Relaxed point defects in SrLu2Se4 (Pnma)

Each is one defect in a periodic cell, named by the atoms that it adds and removes. Nearby atoms may have rearranged, and its site needn't be the most stable one. Unless it was free, the lattice is the bulk crystal's, which may come from another functional.

One Se vacancy (Lu24Se47Sr12, charge +2), loosely relaxed in r2SCAN:
83
Lattice="0 -12.1993 0 -12.4871 0 0 0 0 -14.7151" pbc="T T T"
Se -4.656 -11.184 -14.296
Se -4.647 -7.113 -14.297
Se -4.647 -3.054 -14.298
Se -1.138 -11.182 -13.6
Se -1.138 -7.128 -13.524
Se -1.137 -3.035 -13.523
Lu -7.28 -11.182 -13.325
Lu -7.265 -7.102 -13.309
Lu -7.265 -3.062 -13.31
Lu -11.74 -9.16 -13.09
Lu -11.742 -5.081 -13.06
Lu -11.741 -1.002 -13.089
Se -9.922 -11.183 -12.28
Sr -3.284 -9.141 -12.319
Se -9.929 -7.107 -12.292
Sr -3.271 -5.085 -12.261
Se -9.929 -3.058 -12.294
Sr -3.288 -1.029 -12.32
Se -6.603 -9.146 -11.573
Se -6.575 -5.081 -11.555
Se -6.601 -1.018 -11.573
Se -0.309 -5.083 -10.483
Se -0.224 -9.238 -10.436
Se -0.217 -0.928 -10.432
Sr -9.384 -9.068 -9.967
Sr -9.385 -1.102 -9.965
Se -3.823 -11.184 -9.889
Se -3.679 -7.158 -9.801
Sr -9.483 -5.082 -9.824
Se -3.678 -3.009 -9.8
Lu -5.573 -9.116 -9
Lu -5.459 -5.083 -9.001
Lu -5.572 -1.051 -9
Lu -1.338 -11.183 -8.893
Lu -1.017 -7.136 -8.794
Lu -1.016 -3.029 -8.794
Se -7.384 -7.087 -8.482
Se -7.383 -3.078 -8.481
Se -7.575 -11.183 -8.445
Se -10.871 -7.187 -7.772
Se -10.872 -2.981 -7.77
Se -1.481 -9.231 -6.915
Se -1.555 -5.083 -6.934
Se -1.48 -0.936 -6.914
Se -5.108 -9.161 -6.282
Se -5.104 -5.084 -6.253
Se -5.108 -1.008 -6.281
Lu -11.404 -5.084 -5.981
Lu -6.986 -11.183 -5.72
Lu -11.481 -8.952 -5.708
Lu -6.99 -7.106 -5.727
Lu -6.99 -3.059 -5.727
Lu -11.482 -1.217 -5.706
Sr -3.022 -11.184 -4.891
Se -8.814 -9.156 -4.926
Sr -3.013 -7.11 -4.909
Se -8.788 -5.082 -4.898
Sr -3.013 -3.055 -4.91
Se -8.815 -1.011 -4.927
Se -12.068 -11.183 -4.243
Se -12.166 -6.997 -4.125
Se -12.168 -3.172 -4.125
Se -5.897 -11.185 -3.182
Se -5.891 -7.123 -3.19
Se -5.893 -3.046 -3.189
Se -2.537 -9.152 -2.478
Se -2.538 -1.016 -2.478
Sr -9.224 -11.181 -2.434
Sr -9.23 -7.103 -2.416
Se -2.563 -5.083 -2.449
Sr -9.228 -3.06 -2.414
Lu -0.741 -11.185 -1.639
Lu -0.798 -7.113 -1.551
Lu -0.797 -3.054 -1.551
Lu -5.201 -9.148 -1.454
Lu -5.209 -5.084 -1.455
Lu -5.202 -1.019 -1.455
Se -11.371 -9.14 -1.121
Se -11.386 -5.084 -1.072
Se -11.369 -1.029 -1.121
Se -7.825 -9.143 -0.458
Se -7.831 -5.083 -0.457
Se -7.824 -1.021 -0.458

One Sr vacancy (Lu24Se48Sr11, charge -2), relaxed in r2SCAN:
83
Lattice="0 -12.1993 0 -12.4871 0 0 0 0 -14.7151" pbc="T T T"
Se -4.675 -11.186 -14.251
Se -4.67 -7.112 -14.259
Se -4.67 -3.058 -14.26
Se -1.13 -11.183 -13.647
Se -1.131 -7.107 -13.59
Se -1.131 -3.06 -13.593
Lu -7.292 -11.184 -13.279
Lu -7.286 -7.116 -13.281
Lu -7.286 -3.05 -13.281
Lu -11.753 -9.157 -13.091
Lu -11.743 -5.082 -13.074
Lu -11.753 -1.008 -13.09
Se -9.944 -11.184 -12.256
Sr -3.239 -9.157 -12.282
Se -9.942 -7.119 -12.256
Sr -3.25 -5.085 -12.266
Se -9.942 -3.048 -12.256
Sr -3.238 -1.017 -12.282
Se -6.616 -9.149 -11.542
Se -6.606 -5.083 -11.547
Se -6.614 -1.016 -11.541
Se -0.364 -9.163 -10.539
Se -0.349 -5.086 -10.524
Se -0.362 -1.003 -10.536
Se -3.707 -11.185 -9.847
Sr -9.503 -9.152 -9.801
Se -3.697 -7.118 -9.833
Sr -9.499 -5.084 -9.808
Se -3.698 -3.051 -9.832
Sr -9.501 -1.017 -9.802
Lu -5.5 -9.154 -8.975
Lu -5.494 -5.084 -8.987
Lu -5.5 -1.015 -8.975
Lu -1.035 -7.133 -8.775
Lu -1.035 -3.037 -8.776
Lu -1.078 -11.181 -8.74
Se -7.382 -11.183 -8.467
Se -7.385 -7.104 -8.501
Se -7.384 -3.063 -8.5
Se -10.906 -11.186 -7.823
Se -10.887 -7.106 -7.808
Se -10.887 -3.062 -7.809
Se -1.563 -9.135 -6.942
Se -1.587 -5.084 -6.904
Se -1.561 -1.031 -6.945
Se -5.113 -9.126 -6.272
Se -5.111 -1.045 -6.273
Se -5.098 -5.084 -6.248
Lu -11.462 -9.163 -5.928
Lu -11.452 -5.084 -5.924
Lu -11.461 -1.007 -5.927
Lu -6.972 -7.13 -5.752
Lu -6.971 -3.036 -5.751
Lu -6.877 -11.186 -5.704
Se -8.775 -9.144 -4.945
Sr -2.983 -7.27 -4.895
Se -8.79 -5.083 -4.908
Sr -2.979 -2.898 -4.897
Se -8.777 -1.025 -4.944
Se -11.983 -11.183 -4.164
Se -12.121 -7.122 -4.185
Se -12.12 -3.047 -4.184
Se -5.891 -7.121 -3.166
Se -5.893 -3.053 -3.165
Se -6.015 -11.186 -3.098
Sr -9.223 -11.181 -2.483
Sr -9.241 -7.128 -2.473
Se -2.538 -5.084 -2.476
Sr -9.239 -3.036 -2.472
Se -2.551 -9.111 -2.345
Se -2.552 -1.059 -2.344
Lu -0.798 -11.185 -1.74
Lu -0.751 -7.128 -1.626
Lu -0.751 -3.042 -1.627
Lu -5.198 -9.165 -1.447
Lu -5.182 -5.085 -1.445
Lu -5.2 -1.006 -1.448
Se -11.351 -9.153 -1.112
Se -11.341 -5.085 -1.102
Se -11.351 -1.018 -1.111
Se -7.821 -5.083 -0.453
Se -7.836 -9.137 -0.424
Se -7.837 -1.03 -0.424

One Lu vacancy (Lu23Se48Sr12, charge -3), relaxed in r2SCAN:
83
Lattice="0 -12.1993 0 -12.4871 0 0 0 0 -14.7151" pbc="T T T"
Se -4.649 -7.118 -14.263
Se -4.65 -3.049 -14.265
Se -4.646 -11.185 -14.224
Se -1.132 -11.18 -13.625
Se -1.134 -7.115 -13.6
Se -1.134 -3.052 -13.601
Lu -7.277 -11.18 -13.275
Lu -7.269 -7.123 -13.29
Lu -7.268 -3.043 -13.289
Lu -11.745 -9.152 -13.09
Lu -11.743 -5.082 -13.073
Lu -11.748 -1.01 -13.091
Se -9.941 -11.184 -12.26
Se -9.939 -7.121 -12.258
Sr -3.268 -5.084 -12.253
Se -9.941 -3.043 -12.259
Sr -3.275 -9.151 -12.238
Sr -3.274 -1.02 -12.237
Se -6.57 -9.127 -11.563
Se -6.571 -1.033 -11.567
Se -6.604 -5.084 -11.542
Se -0.358 -9.161 -10.537
Se -0.365 -5.083 -10.531
Se -0.357 -1.006 -10.537
Se -3.676 -11.182 -9.795
Sr -9.426 -9.183 -9.777
Se -3.709 -7.122 -9.83
Sr -9.479 -5.082 -9.801
Se -3.708 -3.046 -9.829
Sr -9.423 -0.986 -9.777
Lu -5.492 -5.083 -8.955
Lu -5.548 -9.213 -8.902
Lu -5.546 -0.953 -8.906
Lu -1.016 -11.184 -8.753
Lu -1.062 -7.138 -8.793
Lu -1.06 -3.029 -8.792
Se -7.386 -11.182 -8.514
Se -7.389 -7.103 -8.485
Se -7.387 -3.061 -8.48
Se -10.882 -11.184 -7.795
Se -10.915 -7.108 -7.825
Se -10.914 -3.058 -7.825
Se -1.541 -9.155 -6.91
Se -1.58 -5.083 -6.94
Se -1.541 -1.011 -6.909
Se -5.04 -9.032 -6.261
Se -5.042 -1.137 -6.264
Se -5.143 -5.081 -6.221
Lu -11.373 -9.139 -5.893
Lu -11.417 -5.082 -5.922
Lu -11.373 -1.027 -5.893
Lu -6.986 -7.206 -5.717
Lu -6.99 -2.958 -5.712
Sr -3.26 -11.184 -4.971
Sr -3.024 -7.116 -4.946
Se -8.788 -5.085 -4.902
Sr -3.022 -3.049 -4.947
Se -8.849 -9.027 -4.849
Se -8.852 -1.135 -4.847
Se -12.107 -11.184 -4.199
Se -12.206 -7.09 -4.206
Se -12.207 -3.075 -4.207
Se -5.87 -11.182 -3.158
Se -5.884 -7.113 -3.14
Se -5.881 -3.057 -3.139
Sr -9.042 -11.179 -2.689
Se -2.54 -9.16 -2.457
Sr -9.254 -7.114 -2.484
Sr -9.254 -3.049 -2.485
Se -2.539 -1.01 -2.457
Se -2.552 -5.084 -2.431
Lu -0.711 -11.186 -1.679
Lu -0.749 -7.133 -1.646
Lu -0.749 -3.038 -1.646
Lu -5.209 -9.202 -1.459
Lu -5.208 -0.963 -1.463
Lu -5.203 -5.085 -1.428
Se -11.342 -9.147 -1.117
Se -11.363 -5.084 -1.108
Se -11.341 -1.023 -1.118
Se -7.829 -9.152 -0.44
Se -7.834 -5.082 -0.439
Se -7.826 -1.012 -0.438

One Lu vacancy (Lu23Se48Sr12, charge -2, atomic moments summing to 0.6 μB), relaxed in r2SCAN:
83
Lattice="0 -12.1993 0 -12.4871 0 0 0 0 -14.7151" pbc="T T T"
Se -4.658 -7.129 -14.258
Se -4.658 -3.04 -14.258
Se -4.65 -11.183 -14.225
Se -1.131 -11.182 -13.624
Se -1.136 -7.115 -13.597
Se -1.135 -3.049 -13.598
Lu -7.284 -11.183 -13.29
Lu -7.277 -7.123 -13.284
Lu -7.277 -3.041 -13.283
Lu -11.745 -9.152 -13.096
Lu -11.745 -5.082 -13.078
Lu -11.745 -1.01 -13.094
Se -9.939 -11.181 -12.254
Se -9.941 -7.119 -12.257
Sr -3.265 -5.084 -12.266
Se -9.94 -3.046 -12.257
Sr -3.264 -9.151 -12.246
Sr -3.264 -1.017 -12.246
Se -6.579 -9.152 -11.547
Se -6.602 -5.082 -11.546
Se -6.577 -1.012 -11.548
Se -0.359 -9.159 -10.534
Se -0.363 -5.085 -10.531
Se -0.358 -1.003 -10.533
Se -3.676 -11.181 -9.793
Sr -9.468 -9.157 -9.789
Se -3.695 -7.104 -9.833
Sr -9.483 -5.082 -9.8
Se -3.698 -3.054 -9.83
Sr -9.465 -1.007 -9.789
Lu -5.496 -5.083 -8.962
Lu -5.491 -9.162 -8.912
Lu -5.493 -1 -8.914
Lu -1.018 -11.179 -8.758
Lu -1.051 -7.132 -8.787
Lu -1.051 -3.037 -8.794
Se -7.356 -11.175 -8.6
Se -7.384 -7.11 -8.482
Se -7.384 -3.049 -8.48
Se -10.867 -11.187 -7.788
Se -10.911 -7.109 -7.817
Se -10.913 -3.06 -7.818
Se -1.551 -9.155 -6.907
Se -1.588 -5.081 -6.937
Se -1.558 -1.009 -6.909
Se -5.059 -9.051 -6.262
Se -5.046 -1.112 -6.256
Se -5.14 -5.087 -6.228
Lu -11.373 -9.133 -5.882
Lu -11.429 -5.086 -5.922
Lu -11.377 -1.035 -5.888
Lu -7 -7.193 -5.707
Lu -6.997 -2.979 -5.709
Sr -3.227 -11.177 -4.95
Se -8.848 -9.034 -4.852
Sr -3.017 -7.115 -4.93
Se -8.794 -5.083 -4.909
Sr -3.015 -3.053 -4.929
Se -8.846 -1.137 -4.859
Se -12.11 -11.186 -4.203
Se -12.209 -7.089 -4.203
Se -12.204 -3.076 -4.205
Se -5.877 -11.188 -3.171
Se -5.883 -7.111 -3.137
Se -5.885 -3.058 -3.139
Sr -9.056 -11.181 -2.687
Se -2.542 -9.158 -2.455
Sr -9.255 -7.116 -2.483
Sr -9.252 -3.052 -2.479
Se -2.543 -1.011 -2.457
Se -2.557 -5.084 -2.423
Lu -0.711 -11.185 -1.677
Lu -0.748 -7.131 -1.639
Lu -0.749 -3.039 -1.639
Lu -5.209 -9.204 -1.463
Lu -5.207 -0.965 -1.459
Lu -5.204 -5.084 -1.423
Se -11.342 -9.147 -1.121
Se -11.361 -5.085 -1.11
Se -11.342 -1.025 -1.119
Se -7.83 -9.153 -0.437
Se -7.834 -5.083 -0.428
Se -7.83 -1.014 -0.439

One interstitial Se atom (Lu24Se49Sr12, charge -2), relaxed in r2SCAN:
85
Lattice="0 -12.1993 0 -12.4871 0 0 0 0 -14.7151" pbc="T T T"
Se -4.639 -7.117 -14.261
Se -4.744 -11.064 -14.174
Se -4.746 -3.167 -14.175
Se -1.068 -7.115 -13.583
Se -1.036 -10.843 -13.482
Se -1.036 -3.384 -13.477
Lu -7.353 -11.202 -13.297
Lu -7.247 -7.117 -13.266
Lu -7.354 -3.03 -13.294
Lu -12.066 -1.013 -13.184
Lu -11.591 -9.08 -13.12
Lu -11.592 -5.148 -13.123
Se -9.983 -11.233 -12.276
Se -9.985 -2.996 -12.276
Sr -3.208 -9.116 -12.247
Se -9.84 -7.113 -12.153
Sr -3.206 -5.12 -12.248
Sr -3.382 -1.018 -12.158
Se -6.639 -9.163 -11.523
Se -6.637 -5.069 -11.524
Se -6.637 -1.014 -11.522
Se -0.269 -9.118 -10.493
Se -0.265 -5.113 -10.491
Se -0.422 -1.014 -10.55
Sr -9.539 -1.016 -9.861
Se -3.714 -11.164 -9.755
Sr -9.504 -9.174 -9.785
Se -3.695 -7.116 -9.777
Sr -9.505 -5.058 -9.784
Se -3.714 -3.068 -9.757
Lu -5.537 -9.145 -8.996
Lu -5.537 -5.088 -8.997
Lu -5.551 -1.016 -8.969
Lu -1.016 -11.158 -8.813
Lu -0.991 -7.115 -8.796
Lu -1.015 -3.071 -8.815
Se -7.4 -11.181 -8.425
Se -7.4 -7.115 -8.449
Se -7.398 -3.049 -8.424
Se -10.901 -11.197 -7.792
Se -10.866 -7.115 -7.764
Se -10.9 -3.032 -7.792
Se -1.565 -1.015 -6.989
Se -1.563 -9.124 -6.929
Se -1.563 -5.105 -6.929
Se -5.128 -9.123 -6.252
Se -5.128 -5.109 -6.251
Se -5.121 -1.017 -6.255
Lu -11.438 -9.158 -5.906
Lu -11.437 -5.071 -5.906
Lu -11.475 -1.016 -5.884
Lu -6.969 -11.187 -5.659
Lu -7.003 -7.116 -5.701
Lu -6.967 -3.044 -5.659
Sr -3.007 -11.111 -5.075
Sr -3.002 -3.117 -5.077
Se -8.782 -9.153 -4.881
Sr -2.997 -7.114 -4.886
Se -8.783 -5.078 -4.881
Se -8.788 -1.015 -4.891
Se -12.098 -11.157 -4.174
Se -12.156 -7.114 -4.198
Se -12.099 -3.073 -4.175
Se -5.907 -7.117 -3.156
Se -2.483 -1.015 -3.167
Se -5.845 -11.214 -3.134
Se -5.844 -3.022 -3.134
Se -2.574 -9.15 -2.466
Se -2.575 -5.081 -2.464
Sr -9.254 -11.192 -2.412
Sr -9.29 -7.114 -2.433
Sr -9.25 -3.035 -2.413
Lu -0.899 -11.301 -1.601
Lu -0.753 -7.117 -1.612
Lu -0.9 -2.933 -1.599
Lu -5.22 -9.162 -1.426
Lu -5.22 -5.072 -1.425
Lu -4.789 -1.016 -1.389
Se -11.378 -9.164 -1.163
Se -11.377 -5.067 -1.165
Se -11.309 -1.019 -1.127
Se -7.677 -1.015 -0.493
Se -7.864 -9.124 -0.434
Se -7.864 -5.108 -0.431
Se -2.273 -1.017 -0.187

One interstitial Se atom (Lu24Se49Sr12, charge -1, atomic moments summing to 0.6 μB), relaxed in r2SCAN:
85
Lattice="0 -12.1993 0 -12.4871 0 0 0 0 -14.7151" pbc="T T T"
Se -4.67 -7.116 -14.238
Se -4.787 -11.079 -14.141
Se -4.788 -3.151 -14.14
Se -1.144 -7.114 -13.589
Se -1.08 -11.101 -13.519
Se -1.08 -3.129 -13.52
Lu -7.304 -7.113 -13.268
Lu -7.359 -11.157 -13.218
Lu -7.359 -3.073 -13.218
Lu -11.728 -9.121 -13.08
Lu -11.727 -5.106 -13.081
Lu -11.763 -1.015 -13.057
Sr -3.244 -1.018 -12.323
Se -9.976 -11.174 -12.197
Sr -3.228 -9.145 -12.243
Se -9.931 -7.115 -12.213
Sr -3.227 -5.089 -12.242
Se -9.976 -3.054 -12.197
Se -6.658 -9.123 -11.498
Se -6.657 -5.104 -11.496
Se -6.647 -1.014 -11.511
Se -0.342 -9.126 -10.504
Se -0.34 -5.106 -10.502
Se -0.356 -1.015 -10.51
Se -3.699 -11.179 -9.802
Sr -9.498 -9.149 -9.781
Se -3.697 -7.116 -9.791
Sr -9.497 -5.082 -9.782
Se -3.699 -3.052 -9.803
Sr -9.508 -1.016 -9.766
Lu -5.509 -9.148 -8.986
Lu -5.509 -5.082 -8.986
Lu -5.502 -1.016 -8.996
Lu -1.022 -11.172 -8.8
Lu -1.032 -7.116 -8.786
Lu -1.02 -3.058 -8.801
Se -7.377 -11.179 -8.437
Se -7.377 -7.114 -8.434
Se -7.376 -3.049 -8.437
Se -10.9 -11.19 -7.783
Se -10.88 -7.115 -7.806
Se -10.899 -3.043 -7.783
Se -1.572 -1.015 -6.971
Se -1.551 -9.133 -6.906
Se -1.551 -5.1 -6.908
Se -5.118 -1.017 -6.251
Se -5.12 -9.128 -6.242
Se -5.12 -5.102 -6.242
Lu -11.399 -9.134 -5.922
Lu -11.398 -5.098 -5.922
Lu -11.479 -1.017 -5.849
Lu -6.987 -11.185 -5.689
Lu -6.988 -7.115 -5.694
Lu -6.986 -3.045 -5.689
Sr -3.063 -11.097 -5.062
Sr -3.051 -3.133 -5.065
Se -8.751 -9.137 -4.879
Sr -2.98 -7.115 -4.881
Se -8.752 -5.094 -4.879
Se -8.773 -1.015 -4.887
Se -11.923 -11.09 -4.151
Se -12.128 -7.116 -4.184
Se -11.927 -3.142 -4.152
Se -1.889 -1.013 -3.411
Se -5.844 -11.224 -3.129
Se -5.881 -7.115 -3.14
Se -5.843 -3.009 -3.13
Se -2.559 -9.173 -2.466
Se -2.561 -5.061 -2.465
Sr -9.245 -11.172 -2.422
Sr -9.285 -7.114 -2.421
Sr -9.245 -3.055 -2.423
Lu -0.803 -11.279 -1.648
Lu -0.75 -7.117 -1.623
Lu -0.806 -2.956 -1.648
Lu -5.205 -9.152 -1.402
Lu -5.206 -5.078 -1.4
Lu -5.299 -1.016 -1.29
Se -11.386 -9.159 -1.1
Se -11.384 -5.074 -1.101
Se -11.32 -1.019 -1.068
Se -2.644 -1.018 -0.834
Se -7.855 -9.136 -0.431
Se -7.856 -5.093 -0.43
Se -7.891 -1.014 -0.359

One interstitial Sr atom (Lu24Se48Sr13, charge +2), relaxed in r2SCAN:
85
Lattice="0 -12.1993 0 -12.4871 0 0 0 0 -14.7151" pbc="T T T"
Sr -2.569 -1.014 -14.714
Se -4.709 -11.25 -14.276
Se -4.61 -7.116 -14.26
Se -4.709 -2.981 -14.275
Se -1.05 -11.078 -13.617
Se -1.106 -7.114 -13.611
Se -1.053 -3.15 -13.617
Lu -7.233 -7.115 -13.262
Lu -7.316 -11.172 -13.23
Lu -7.317 -3.058 -13.23
Lu -11.684 -9.083 -13.059
Lu -11.685 -5.143 -13.058
Lu -11.663 -1.015 -13.052
Se -9.939 -11.176 -12.222
Sr -3.234 -9.148 -12.231
Se -9.879 -7.114 -12.227
Sr -3.234 -5.089 -12.23
Se -9.939 -3.053 -12.221
Sr -3.414 -1.022 -11.708
Se -6.551 -9.161 -11.541
Se -6.55 -5.067 -11.541
Se -6.596 -1.015 -11.492
Se -0.421 -1.016 -10.56
Se -0.362 -9.154 -10.542
Se -0.361 -5.077 -10.542
Sr -9.486 -9.145 -9.787
Se -3.695 -7.116 -9.809
Sr -9.484 -5.086 -9.787
Sr -9.479 -1.016 -9.779
Se -3.717 -11.154 -9.639
Se -3.716 -3.079 -9.635
Lu -5.513 -9.115 -8.961
Lu -5.513 -5.117 -8.961
Lu -5.589 -1.016 -8.857
Lu -1.01 -11.17 -8.778
Lu -1.043 -7.116 -8.81
Lu -1.008 -3.06 -8.777
Se -7.4 -11.158 -8.462
Se -7.397 -7.115 -8.456
Se -7.4 -3.071 -8.462
Se -10.882 -11.178 -7.824
Se -10.898 -7.115 -7.838
Se -10.881 -3.053 -7.823
Se -1.568 -9.134 -6.927
Se -1.568 -5.097 -6.927
Se -1.554 -1.015 -6.922
Se -5.124 -9.141 -6.23
Se -5.123 -5.092 -6.229
Se -5.148 -1.016 -6.173
Lu -11.428 -9.115 -5.96
Lu -11.428 -5.116 -5.96
Lu -11.404 -1.016 -5.977
Lu -7.033 -11.159 -5.731
Lu -6.987 -7.115 -5.714
Lu -7.033 -3.07 -5.732
Sr -3.011 -11.15 -5.021
Sr -3.012 -3.08 -5.024
Se -8.8 -9.13 -4.903
Sr -2.986 -7.115 -4.937
Se -8.8 -5.099 -4.905
Se -8.79 -1.015 -4.882
Se -12.072 -11.175 -4.254
Se -12.071 -3.056 -4.253
Se -12.127 -7.115 -4.2
Se -5.953 -11.104 -3.175
Se -5.951 -3.131 -3.177
Se -5.879 -7.116 -3.144
Se -2.59 -1.018 -2.753
Sr -9.223 -11.154 -2.469
Se -2.541 -9.148 -2.473
Sr -9.167 -7.113 -2.452
Se -2.541 -5.084 -2.473
Sr -9.224 -3.072 -2.469
Lu -0.593 -11.008 -1.795
Lu -0.594 -3.225 -1.796
Lu -0.743 -7.116 -1.653
Lu -5.527 -1.018 -1.593
Lu -5.189 -9.125 -1.416
Lu -5.189 -5.107 -1.416
Se -11.28 -9.096 -1.112
Se -11.28 -5.136 -1.111
Se -11.472 -1.016 -1.119
Se -7.8 -9.152 -0.407
Se -7.8 -5.078 -0.406
Se -7.969 -1.014 -0.4

One interstitial Lu atom (Lu25Se48Sr12, charge +3), relaxed in r2SCAN:
85
Lattice="0 -12.1993 0 -12.4871 0 0 0 0 -14.7151" pbc="T T T"
Se -4.642 -11.337 -14.303
Se -4.604 -7.116 -14.265
Se -4.641 -2.895 -14.3
Se -1.149 -11.22 -13.664
Se -1.149 -3.009 -13.665
Se -1.127 -7.114 -13.614
Lu -7.229 -7.116 -13.269
Lu -7.314 -11.187 -13.227
Lu -7.313 -3.043 -13.227
Lu -11.713 -9.086 -13.051
Lu -11.639 -1.015 -13.071
Lu -11.713 -5.142 -13.05
Se -9.905 -7.114 -12.26
Se -9.947 -11.162 -12.246
Sr -3.262 -9.145 -12.203
Sr -3.262 -5.091 -12.203
Se -9.946 -3.067 -12.246
Sr -3.356 -1.022 -11.652
Se -6.537 -9.171 -11.556
Se -6.536 -5.058 -11.555
Se -6.584 -1.015 -11.495
Se -0.395 -9.176 -10.566
Se -0.395 -5.055 -10.565
Se -0.382 -1.016 -10.552
Sr -9.489 -9.145 -9.792
Se -3.71 -7.116 -9.804
Sr -9.487 -5.086 -9.791
Sr -9.487 -1.016 -9.785
Se -3.716 -11.146 -9.616
Se -3.715 -3.087 -9.61
Lu -5.526 -9.118 -8.949
Lu -5.525 -5.114 -8.949
Lu -1.008 -11.178 -8.764
Lu -1.054 -7.115 -8.821
Lu -1.006 -3.052 -8.762
Lu -5.587 -1.016 -8.849
Se -7.405 -11.163 -8.465
Se -7.409 -7.115 -8.467
Se -7.405 -3.066 -8.465
Se -10.911 -7.115 -7.854
Se -10.878 -11.172 -7.823
Se -10.876 -3.059 -7.822
Se -1.566 -9.129 -6.931
Se -1.566 -5.102 -6.93
Se -1.556 -1.015 -6.907
Se -5.125 -9.14 -6.224
Se -5.125 -5.093 -6.223
Se -5.14 -1.015 -6.162
Lu -11.427 -9.112 -5.961
Lu -11.426 -5.12 -5.96
Lu -11.393 -1.015 -5.987
Lu -7.035 -11.159 -5.738
Lu -6.994 -7.115 -5.725
Lu -7.034 -3.069 -5.739
Sr -3.007 -11.139 -5.023
Sr -3.008 -3.091 -5.025
Se -8.799 -9.131 -4.893
Sr -2.98 -7.115 -4.943
Se -8.798 -5.096 -4.894
Se -8.787 -1.015 -4.873
Se -12.101 -11.184 -4.266
Se -12.101 -3.046 -4.265
Se -12.108 -7.115 -4.187
Se -5.919 -11.1 -3.188
Se -5.868 -7.117 -3.156
Se -5.916 -3.134 -3.19
Se -2.578 -1.017 -2.572
Sr -9.219 -11.152 -2.473
Se -2.523 -9.158 -2.476
Se -2.524 -5.075 -2.476
Sr -9.22 -3.073 -2.472
Sr -9.154 -7.113 -2.443
Lu -0.564 -11.012 -1.797
Lu -0.566 -3.221 -1.798
Lu -0.74 -7.116 -1.656
Lu -5.579 -1.018 -1.606
Lu -5.167 -9.113 -1.443
Lu -5.167 -5.12 -1.444
Se -11.28 -9.104 -1.082
Se -11.281 -5.128 -1.081
Se -11.429 -1.016 -1.136
Se -7.761 -9.174 -0.41
Se -7.761 -5.056 -0.41
Se -7.982 -1.014 -0.39
Lu -2.648 -1.015 -0.009

One interstitial Lu atom (Lu25Se48Sr12, charge +2, atomic moments summing to 0.6 μB), loosely relaxed in r2SCAN:
85
Lattice="0 -12.1993 0 -12.4871 0 0 0 0 -14.7151" pbc="T T T"
Se -4.639 -11.294 -14.272
Se -4.615 -7.116 -14.263
Se -4.639 -2.937 -14.279
Se -1.156 -11.187 -13.676
Se -1.157 -3.041 -13.674
Se -1.13 -7.114 -13.615
Lu -7.24 -7.116 -13.27
Lu -7.309 -11.194 -13.237
Lu -7.309 -3.037 -13.238
Lu -11.727 -9.112 -13.071
Lu -11.727 -5.113 -13.07
Lu -11.711 -1.014 -13.091
Se -9.922 -7.113 -12.272
Se -9.948 -3.053 -12.253
Se -9.949 -11.178 -12.249
Sr -3.261 -9.144 -12.223
Sr -3.26 -5.096 -12.221
Sr -3.333 -1.021 -11.665
Se -6.554 -9.167 -11.548
Se -6.552 -5.062 -11.547
Se -6.575 -1.015 -11.496
Se -0.397 -9.175 -10.561
Se -0.396 -5.056 -10.561
Se -0.394 -1.016 -10.541
Sr -9.493 -9.149 -9.815
Se -3.715 -7.118 -9.805
Sr -9.487 -5.083 -9.815
Sr -9.488 -1.017 -9.809
Se -3.716 -11.146 -9.621
Se -3.715 -3.086 -9.615
Lu -5.533 -9.12 -8.954
Lu -5.531 -5.113 -8.953
Lu -5.59 -1.016 -8.86
Lu -1.009 -11.174 -8.758
Lu -1.056 -7.115 -8.822
Lu -1.007 -3.056 -8.757
Se -7.407 -11.165 -8.456
Se -7.411 -7.115 -8.457
Se -7.406 -3.065 -8.455
Se -10.912 -7.116 -7.856
Se -10.879 -11.175 -7.823
Se -10.877 -3.056 -7.823
Se -1.568 -9.129 -6.926
Se -1.568 -5.102 -6.925
Se -1.559 -1.015 -6.903
Se -5.119 -9.14 -6.229
Se -5.119 -5.091 -6.227
Se -5.138 -1.017 -6.174
Lu -11.424 -9.113 -5.961
Lu -11.424 -5.117 -5.96
Lu -11.399 -1.016 -5.976
Lu -7.027 -11.16 -5.723
Lu -6.986 -7.115 -5.713
Lu -7.028 -3.068 -5.723
Sr -3.009 -11.143 -5.003
Sr -3.006 -3.085 -5.005
Se -8.797 -9.13 -4.894
Sr -2.981 -7.114 -4.929
Se -8.798 -5.1 -4.896
Se -8.788 -1.014 -4.882
Se -12.096 -11.176 -4.263
Se -12.094 -3.055 -4.261
Se -12.11 -7.115 -4.194
Se -5.909 -11.111 -3.183
Se -5.912 -3.123 -3.183
Se -5.866 -7.116 -3.145
Se -2.521 -1.017 -2.606
Sr -9.207 -11.162 -2.461
Se -2.527 -9.15 -2.475
Se -2.526 -5.082 -2.476
Sr -9.209 -3.064 -2.464
Sr -9.16 -7.112 -2.434
Lu -0.588 -11.029 -1.786
Lu -0.593 -3.201 -1.785
Lu -0.738 -7.115 -1.649
Lu -5.478 -1.018 -1.563
Lu -5.169 -9.13 -1.428
Lu -5.167 -5.102 -1.428
Se -11.28 -9.111 -1.101
Se -11.281 -5.119 -1.102
Se -11.411 -1.016 -1.141
Se -7.771 -9.171 -0.41
Se -7.769 -5.061 -0.41
Se -7.94 -1.014 -0.4
Lu -2.666 -1.014 -0.012
